Relaxed structures: Fd-3m Lu2Ti2O7(100) on P21/c TaON(100)

1 cell of Lu2Ti2O7(100) on 2 of TaON(100), with [01-1] along [011]; the film is strained by +4.1% and +1.3% in the plane and −1.5% along its normal. The learned potential PET-MAD placed the film on the substrate, for up to three pairs of terminations. DFT then relaxed up to 6 Å on each side of the interface, with the rest of the substrate held and the rest of the film rigid, and the same atoms of each slab alone.

The interface (16 Lu, 32 N, 88 O, 32 Ta and 16 Ti atoms), relaxed in r2SCAN+rVV10:
184
Lattice="5.0313 5.1739 0 -5.0313 5.1739 0 0 0 56" pbc="T T F"
O 1.349 2.797 7.46
O -3.862 5.383 7.46
O 1.169 5.383 7.46
O 1.348 7.971 7.46
Ta 0.358 3.987 8.605
Ta -2.874 6.575 8.602
Ta 2.157 6.575 8.602
Ta 0.358 9.161 8.605
N -1.252 2.757 9.195
N -1.264 5.346 9.193
N 3.767 5.346 9.193
N -1.252 7.931 9.195
N 1.22 2.645 9.948
N -3.737 5.233 9.947
N 1.295 5.233 9.947
N 1.22 7.819 9.948
Ta -0.277 1.399 10.562
Ta -2.238 3.986 10.56
Ta 2.793 3.986 10.56
Ta -0.277 6.573 10.562
O -1.636 2.288 11.688
O -0.88 4.875 11.687
O 4.152 4.875 11.687
O -1.636 7.462 11.688
O 0.858 1.373 12.341
O -3.372 3.96 12.339
O 1.659 3.96 12.339
O 0.857 6.547 12.341
Ta 0.225 4.829 13.444
Ta -2.74 7.416 13.444
Ta 2.291 7.416 13.444
Ta 0.225 10.003 13.444
N -1.226 3.582 14.176
N -1.29 6.169 14.176
N 3.742 6.169 14.176
N -1.226 8.756 14.176
N 1.226 3.473 14.735
N -3.742 6.06 14.735
N 1.29 6.06 14.735
N 1.226 8.647 14.735
Ta -0.225 2.226 15.466
Ta -2.291 4.813 15.466
Ta 2.74 4.813 15.466
Ta -0.225 7.4 15.466
O -1.652 3.083 16.59
O -0.864 5.67 16.59
O 4.168 5.67 16.59
O -1.652 8.257 16.59
O 0.864 2.208 17.208
O -3.379 4.795 17.208
O 1.652 4.795 17.208
O 0.864 7.382 17.208
Ta 0.225 0.478 18.332
Ta -2.74 3.065 18.332
Ta 2.291 3.065 18.332
Ta 0.225 5.652 18.332
N -1.29 1.818 19.064
N -1.226 4.405 19.064
N 3.805 4.405 19.064
N -1.29 6.992 19.064
N 1.29 1.709 19.623
N -3.805 4.296 19.623
N 1.226 4.296 19.623
N 1.29 6.883 19.623
Ta -0.225 3.049 20.354
Ta -2.291 5.636 20.354
Ta 2.74 5.636 20.354
Ta -0.225 8.223 20.354
O -0.851 1.324 21.462
O -1.658 3.902 21.467
O 3.384 3.915 21.484
O -0.869 6.501 21.476
O 0.898 3.026 22.12
O -3.398 5.597 22.088
O 1.652 5.61 22.114
O 0.865 8.191 22.087
Ta 0.251 1.298 23.21
Ta -2.796 3.88 23.212
Ta 0.262 6.481 23.224
Ta 2.292 3.899 23.26
N -1.265 2.659 23.852
N -1.229 5.225 23.857
N 3.822 5.258 23.871
N -1.273 7.826 23.938
N -3.787 5.14 24.543
N 1.314 7.687 24.514
N 1.262 2.547 24.62
N 1.217 5.127 24.599
Ta -2.215 6.484 25.138
Ta -0.355 3.868 25.162
Ta 2.853 6.472 25.182
Ta -0.258 9.107 25.397
O -1.522 4.979 26.325
O 3.458 4.974 26.319
O -1.186 2.478 26.373
O -1.161 7.468 26.444
O 0.839 8.923 26.966
Ti -0.137 7.529 28.194
Lu -2.391 4.343 28.254
O -0.299 5.756 28.794
O -1.348 8.36 29.122
O 3.332 5.929 29.247
O 1.321 8.039 29.211
O -3.434 5.772 29.333
O -1.177 3.489 29.799
Lu -0.153 10.024 30.247
Ti 2.702 7.116 30.351
Ti 0.004 4.835 30.467
Lu -2.549 7.224 30.628
O 1.348 6.008 31.305
O 0.943 3.41 31.407
O -1.194 5.702 31.507
O -1.1 1.233 31.651
O -3.218 3.453 31.7
O -1.157 8.661 31.699
O -3.631 6.122 32.233
Ti -2.463 4.694 32.837
Lu 0.199 7.458 32.842
Ti 0.135 2.213 32.888
Lu 2.737 4.836 32.906
O -1.124 3.509 33.666
O -0.697 0.909 34.07
O 1.381 3.073 34.092
O -3.625 3.949 34.094
O -1.556 6.109 34.071
O 1.392 6.096 34.082
O -1.123 8.685 34.495
Lu 0.132 4.801 35.305
Ti -2.383 7.389 35.304
Lu 2.649 7.387 35.305
Ti 0.132 9.977 35.307
O -3.639 6.098 36.113
O -1.125 3.509 36.529
O 1.816 3.494 36.54
O 3.895 5.657 36.518
O -1.107 6.538 36.514
O 0.963 8.697 36.538
O 1.392 6.094 36.945
Lu 0.131 2.215 37.753
Lu -2.381 4.805 37.751
Ti 2.645 4.8 37.752
Ti 0.133 7.39 37.751
O -1.124 8.682 38.559
O 1.407 3.949 38.987
O -3.639 6.096 38.974
O -0.697 6.083 38.963
O 3.475 6.109 38.964
O 1.381 8.247 38.984
O -1.123 3.511 39.388
Ti 0.132 4.803 40.199
Lu -2.382 7.387 40.198
Ti 2.648 7.389 40.196
Lu 0.132 9.975 40.198
O 1.392 6.098 41.006
O -1.107 1.365 41.407
O -3.215 3.494 41.432
O 0.963 3.523 41.43
O -1.137 5.657 41.411
O -1.125 8.682 41.422
O -3.64 6.094 41.838
Lu 0.14 7.263 42.533
Ti 0.264 2.274 42.631
Ti -2.344 4.773 42.661
Lu 2.64 4.757 42.725
O -1.138 3.497 43.238
O 1.603 2.961 43.68
O -1.358 6.123 43.883
O 1.463 6.208 43.89
O -0.692 1.083 44.095
O -3.404 4.136 44.248
O -0.915 8.845 44.173
Lu -2.193 2.469 45.006
Ti -2.029 7.498 45.015
Ti -4.804 5.09 45.139
Lu 0.134 5.37 45.471
O -3.524 6.342 45.721
O 1.958 3.821 45.985
O -0.795 3.519 46.272
O -0.925 7.014 46.304
O 1.861 6.368 46.64
O 4.491 5.286 46.878
Lu 0.723 2.49 47.192
Ti 2.658 4.888 47.29
O 1.778 3.892 48.487

The strained slab of Fd-3m Lu2Ti2O7(100) alone (16 Lu, 56 O and 16 Ti atoms), relaxed in r2SCAN+rVV10:
88
Lattice="5.0313 5.1739 0 -5.0313 5.1739 0 0 0 34.56" pbc="T T F"
O 0.999 8.354 6.597
Ti 0.015 7.439 7.778
Lu -2.647 4.232 7.88
O -0.363 5.595 8.206
O -1.457 8.251 8.439
O 3.024 5.945 8.73
O -3.652 5.724 8.842
O 1.077 8.151 9.074
O -1.319 3.422 9.302
Lu 4.582 4.785 9.591
Ti -0.088 4.762 9.908
Ti 2.586 7.081 10.01
Lu -2.632 7.18 10.062
O 0.833 3.322 10.833
O -1.294 5.646 10.922
O 1.244 5.936 10.883
O 3.9 6.319 11.138
O -1.239 8.617 11.165
O -3.118 3.326 11.359
O -3.608 6.155 11.816
Ti 0.168 2.213 12.386
Ti -2.432 4.693 12.38
Lu 0.179 7.452 12.359
Lu 2.768 4.832 12.476
O -1.113 3.535 13.191
O -0.686 0.935 13.595
O 1.391 3.099 13.617
O -3.614 3.975 13.62
O -1.545 6.136 13.597
O 1.403 6.122 13.607
O -1.112 8.711 14.021
Lu 0.142 4.827 14.831
Ti -2.373 7.416 14.829
Lu 2.66 7.413 14.831
Ti 0.143 10.003 14.832
O -3.629 6.124 15.639
O 3.906 5.683 16.044
O -1.097 6.565 16.04
O -1.114 3.535 16.054
O 1.827 3.521 16.065
O 0.973 8.723 16.063
O 1.403 6.12 16.471
Lu 0.142 2.241 17.278
Lu -2.37 4.831 17.276
Ti 2.656 4.826 17.277
Ti 0.144 7.417 17.276
O -1.113 8.709 18.084
O 1.417 3.975 18.512
O -3.629 6.122 18.5
O -0.686 6.109 18.488
O 3.486 6.135 18.489
O 1.391 8.273 18.509
O -1.112 3.537 18.913
Ti 0.143 4.829 19.725
Lu -2.371 7.413 19.723
Ti 2.659 7.416 19.722
Lu 0.142 10.002 19.723
O 1.403 6.124 20.531
O -1.097 1.391 20.932
O -1.126 5.683 20.936
O -1.114 8.709 20.947
O -3.204 3.521 20.957
O 0.973 3.549 20.955
O -3.629 6.12 21.363
Lu 0.151 7.289 22.058
Ti 0.275 2.3 22.157
Ti -2.333 4.799 22.186
Lu 2.651 4.783 22.25
O -1.127 3.523 22.764
O 1.613 2.987 23.205
O -1.347 6.149 23.408
O 1.474 6.234 23.415
O -0.681 1.109 23.62
O -0.904 8.872 23.698
O -3.393 4.162 23.773
Lu -2.182 2.495 24.532
Ti -2.018 7.524 24.54
Ti -4.793 5.116 24.664
Lu 0.145 5.396 24.996
O -3.513 6.368 25.246
O 1.969 3.848 25.51
O -0.784 3.545 25.798
O -0.914 7.04 25.829
O 1.872 6.394 26.165
O 4.501 5.313 26.404
Lu 0.734 2.516 26.717
Ti 2.669 4.915 26.815
O 1.788 3.918 28.013

The interface (16 Lu, 32 N, 88 O, 32 Ta and 16 Ti atoms), relaxed in r2SCAN+rVV10:
184
Lattice="5.0313 5.1739 0 -5.0313 5.1739 0 0 0 56" pbc="T T F"
O 1.349 2.797 7.424
O -3.862 5.383 7.425
O 1.169 5.383 7.425
O 1.348 7.971 7.424
Ta 0.358 3.987 8.57
Ta -2.874 6.575 8.567
Ta 2.157 6.575 8.567
Ta 0.358 9.161 8.57
N -1.252 2.757 9.16
N -1.264 5.346 9.158
N 3.767 5.346 9.158
N -1.252 7.931 9.16
N 1.22 2.645 9.913
N -3.737 5.233 9.912
N 1.295 5.233 9.912
N 1.22 7.819 9.913
Ta -0.277 1.399 10.527
Ta -2.238 3.986 10.525
Ta 2.793 3.986 10.525
Ta -0.277 6.573 10.527
O -1.636 2.288 11.652
O -0.88 4.875 11.651
O 4.152 4.875 11.651
O -1.636 7.462 11.652
O 0.858 1.373 12.305
O -3.372 3.96 12.304
O 1.659 3.96 12.304
O 0.857 6.547 12.305
Ta 0.225 4.829 13.409
Ta -2.74 7.416 13.409
Ta 2.291 7.416 13.409
Ta 0.225 10.003 13.409
N -1.226 3.582 14.14
N -1.29 6.169 14.14
N 3.742 6.169 14.14
N -1.226 8.756 14.14
N 1.226 3.473 14.7
N -3.742 6.06 14.7
N 1.29 6.06 14.7
N 1.226 8.647 14.7
Ta -0.225 2.226 15.431
Ta -2.291 4.813 15.431
Ta 2.74 4.813 15.431
Ta -0.225 7.4 15.431
O -1.652 3.083 16.555
O -0.864 5.67 16.555
O 4.168 5.67 16.555
O -1.652 8.257 16.555
O 0.864 2.208 17.173
O -3.379 4.795 17.173
O 1.652 4.795 17.173
O 0.864 7.382 17.173
Ta 0.225 0.478 18.297
Ta -2.74 3.065 18.297
Ta 2.291 3.065 18.297
Ta 0.225 5.652 18.297
N -1.29 1.818 19.028
N -1.226 4.405 19.028
N 3.805 4.405 19.028
N -1.29 6.992 19.028
N 1.29 1.709 19.587
N -3.805 4.296 19.587
N 1.226 4.296 19.587
N 1.29 6.883 19.587
Ta -0.225 3.049 20.319
Ta -2.291 5.636 20.319
Ta 2.74 5.636 20.319
Ta -0.225 8.223 20.319
O -1.66 3.901 21.434
O 3.377 3.902 21.439
O -0.854 6.487 21.425
O -0.868 1.319 21.451
O 0.879 8.192 22.047
O 0.858 3.028 22.086
O -3.399 5.614 22.06
O 1.657 5.605 22.069
Ta 0.24 1.299 23.209
Ta -2.783 3.896 23.183
Ta 2.283 3.885 23.193
Ta 0.258 6.474 23.17
N -1.204 5.207 23.81
N -1.273 7.802 23.826
N -1.314 2.645 23.914
N 3.795 5.23 23.903
N 1.323 2.539 24.532
N -3.799 5.134 24.496
N 1.228 5.139 24.536
N 1.25 7.733 24.498
Ta -2.156 6.465 25.127
Ta -0.289 3.883 25.162
Ta 2.74 6.522 25.231
Ta -0.317 9.083 25.21
O -0.713 2.226 26.348
O -1.429 4.881 26.302
O 3.4 4.927 26.342
O -1.177 7.525 26.334
O 1.864 6.843 27.02
O 0.661 9.463 26.971
Lu -0.65 0.716 27.955
Ti 1.361 8.171 28.068
O -2.018 2.962 29.093
O -4.115 4.728 29.341
O 0.293 7.272 29.284
O 3.127 5.006 29.452
O 0.356 2.058 29.86
Ti -0.961 3.25 30.496
Lu 1.665 6.032 30.533
Lu -0.801 8.733 30.51
Ti -3.539 5.876 30.589
O 0.469 4.341 31.403
O -2.098 4.759 31.352
O -2.465 7.387 31.532
O -1.814 2.108 31.666
O -4.685 5.104 31.777
O 0.386 7.343 31.841
O 2.864 4.775 32.289
Ti 1.619 3.532 32.803
Lu -1.017 6.149 32.862
Ti 4.134 6.064 33.037
Lu 1.609 8.591 32.962
O 0.329 2.172 33.714
O -2.187 4.758 34.13
O 0.756 4.771 34.118
O 2.86 6.905 34.142
O -2.198 7.782 34.139
O -0.103 9.919 34.119
O 0.33 7.344 34.543
Lu -0.929 3.467 35.353
Lu -3.447 6.053 35.353
Ti 1.585 6.052 35.355
Ti -0.93 8.639 35.352
O 2.845 4.756 36.161
O 0.328 2.172 36.577
O 0.317 5.197 36.566
O 2.416 7.331 36.585
O -1.762 7.36 36.587
O 0.346 9.49 36.562
O -2.187 4.76 36.993
Lu 1.585 3.466 37.801
Lu 4.104 6.049 37.798
Ti -0.933 6.055 37.799
Ti 1.586 8.638 37.799
O 0.329 7.346 38.606
O -2.198 2.608 39.032
O -0.103 4.745 39.012
O -4.275 4.771 39.011
O 2.845 4.758 39.022
O -2.172 6.905 39.035
O 0.33 2.17 39.436
Ti -0.93 3.465 40.244
Ti -3.446 6.052 40.247
Lu 1.585 6.053 40.246
Lu -0.929 8.641 40.246
O -2.187 4.756 41.054
O -1.762 2.186 41.48
O 0.346 4.316 41.455
O -4.715 5.197 41.459
O -2.616 7.331 41.478
O 0.328 7.346 41.469
O 2.845 4.76 41.886
Ti 1.626 3.495 42.545
Lu -0.945 6.044 42.641
Ti -0.872 0.968 42.812
Lu 1.564 8.648 42.769
O 0.353 2.185 43.321
O -2.155 4.791 43.828
O 0.731 4.71 43.867
O -2.228 7.734 43.885
O 2.942 6.989 44.185
O 0.374 7.385 44.247
O -0.008 10.01 44.154
Ti 1.5 5.864 45.049
Lu -3.381 6.106 45.146
Ti -1.087 8.517 45.057
Lu -0.87 3.59 45.176
O 2.781 4.675 45.89
O 0.503 2.354 46.236
O 0.257 5.501 46.248
O -1.494 7.346 46.329
O -2.332 4.66 46.488
Lu 1.631 3.371 47.614
Ti -1.261 5.68 47.657
O -0.091 4.523 48.466
O -2.377 6.826 48.545

The strained slab of Fd-3m Lu2Ti2O7(100) alone (16 Lu, 56 O and 16 Ti atoms), relaxed in r2SCAN+rVV10:
88
Lattice="5.0313 5.1739 0 -5.0313 5.1739 0 0 0 34.56" pbc="T T F"
O 0.693 9.298 6.55
O 2.927 6.986 6.952
Lu -0.511 0.529 7.579
Ti 1.801 8.293 7.551
O -1.575 3.851 8.489
O 0.744 7.227 8.728
O -3.986 4.617 8.92
O 3.237 4.747 8.913
O 0.279 1.881 9.271
Lu -0.56 8.525 9.903
Ti -0.885 3.309 9.968
Lu 1.775 5.836 10.023
Ti -3.531 5.823 10.163
O 0.525 4.222 10.862
O -2.112 4.68 11.009
O -2.452 7.311 11.018
O -1.825 2.03 11.053
O -4.719 4.997 11.269
O 0.424 7.183 11.319
O 2.821 4.734 11.845
Ti 1.625 3.457 12.343
Lu -1.026 6.11 12.41
Lu 1.695 8.485 12.4
Ti 4.115 5.989 12.519
O 0.306 2.112 13.215
O -2.209 4.699 13.631
O 0.733 4.711 13.619
O 2.837 6.845 13.643
O -2.221 7.722 13.641
O -0.126 9.859 13.62
O 0.308 7.284 14.045
Lu -0.952 3.407 14.854
Lu -3.47 5.993 14.854
Ti 1.562 5.992 14.856
Ti -0.953 8.579 14.853
O 2.822 4.697 15.662
O 0.305 2.112 16.078
O 0.294 5.137 16.067
O -1.785 7.3 16.089
O 2.393 7.271 16.087
O 0.323 9.43 16.063
O -2.209 4.7 16.494
Lu 1.562 3.406 17.302
Ti -0.956 5.995 17.301
Lu 4.081 5.99 17.299
Ti 1.564 8.578 17.3
O 0.306 7.286 18.107
O -2.221 2.548 18.533
O -4.298 4.712 18.512
O -0.126 4.685 18.513
O 2.822 4.699 18.523
O -2.195 6.845 18.536
O 0.307 2.11 18.937
Ti -0.953 3.405 19.745
Ti -3.469 5.992 19.748
Lu 1.562 5.993 19.747
Lu -0.952 8.581 19.747
O -2.209 4.697 20.555
O -1.785 2.126 20.981
O 0.323 4.256 20.956
O -4.738 5.137 20.96
O -2.639 7.271 20.979
O 0.305 7.286 20.97
O 2.822 4.7 21.387
Ti 1.603 3.435 22.046
Lu -0.968 5.984 22.142
Ti 4.137 6.082 22.313
Lu 1.541 8.588 22.27
O 0.33 2.125 22.822
O -2.178 4.731 23.329
O 0.708 4.65 23.368
O -2.251 7.674 23.386
O 2.92 6.93 23.686
O 0.351 7.325 23.748
O -0.031 9.95 23.655
Ti 1.477 5.804 24.55
Lu -3.404 6.046 24.647
Ti -1.11 8.457 24.558
Lu -0.892 3.53 24.677
O 2.759 4.615 25.391
O 0.48 2.294 25.738
O 0.234 5.441 25.75
O -1.517 7.286 25.83
O -2.355 4.6 25.989
Lu 1.608 3.311 27.115
Ti -1.284 5.621 27.158
O -0.114 4.463 27.968
O -2.4 6.766 28.046
